Relaxed structures from a DFT study of gaseous Nb(O)Me3; name: trimethyloxoniobium

They can include metastable forms and fragments. An ion may have rearranged or come apart. Learned potentials proposed many of the starting structures.

The neutral form of Nb(O)Me3 (3 C, 9 H, 1 Nb and 1 O atoms, singlet), relaxed in ωB97X-D3(BJ):
14
pbc="F F F"
Nb -0.294 -0.394 0.164
O -1.246 -1.68 0.691
C 1.44 -1.229 -0.792
H 1.861 -0.513 -1.522
H 1.254 -2.188 -1.3
H 2.206 -1.404 -0.012
C -1.47 0.757 -1.217
H -2.551 0.748 -1.008
H -1.119 1.805 -1.243
H -1.319 0.326 -2.226
C 0.246 0.765 1.891
H -0.528 1.546 2.026
H 0.306 0.186 2.826
H 1.212 1.276 1.723

The cation of Nb(O)Me3 (3 C, 9 H, 1 Nb and 1 O atoms, charge +1, doublet), relaxed in ωB97X-D3(BJ):
14
pbc="F F F"
Nb -0.238 -0.19 0.28
O -1.087 -0.992 1.457
C 1.149 -1.616 -0.379
H 1.654 -1.261 -1.297
H 0.698 -2.608 -0.548
H 1.908 -1.727 0.419
C -1.874 0.574 -1.41
H -2.64 0.107 -0.768
H -1.737 1.664 -1.37
H -1.529 0.035 -2.304
C 0.766 1.316 1.335
H 0.144 1.806 2.1
H 1.613 0.826 1.855
H 1.175 2.065 0.631

The anion of Nb(O)Me3 (3 C, 9 H, 1 Nb and 1 O atoms, charge -1, doublet), relaxed in ωB97X-D3(BJ):
14
pbc="F F F"
Nb -0.299 -0.686 0.187
O -1.473 -1.887 0.608
C 1.612 -1.372 -0.805
H 2.186 -0.578 -1.321
H 1.426 -2.177 -1.542
H 2.285 -1.802 -0.031
C -1.375 0.796 -1.083
H -2.129 1.39 -0.53
H -0.603 1.513 -1.437
H -1.869 0.383 -1.985
C 0.034 0.88 1.771
H -0.926 1.084 2.284
H 0.769 0.617 2.56
H 0.361 1.84 1.323
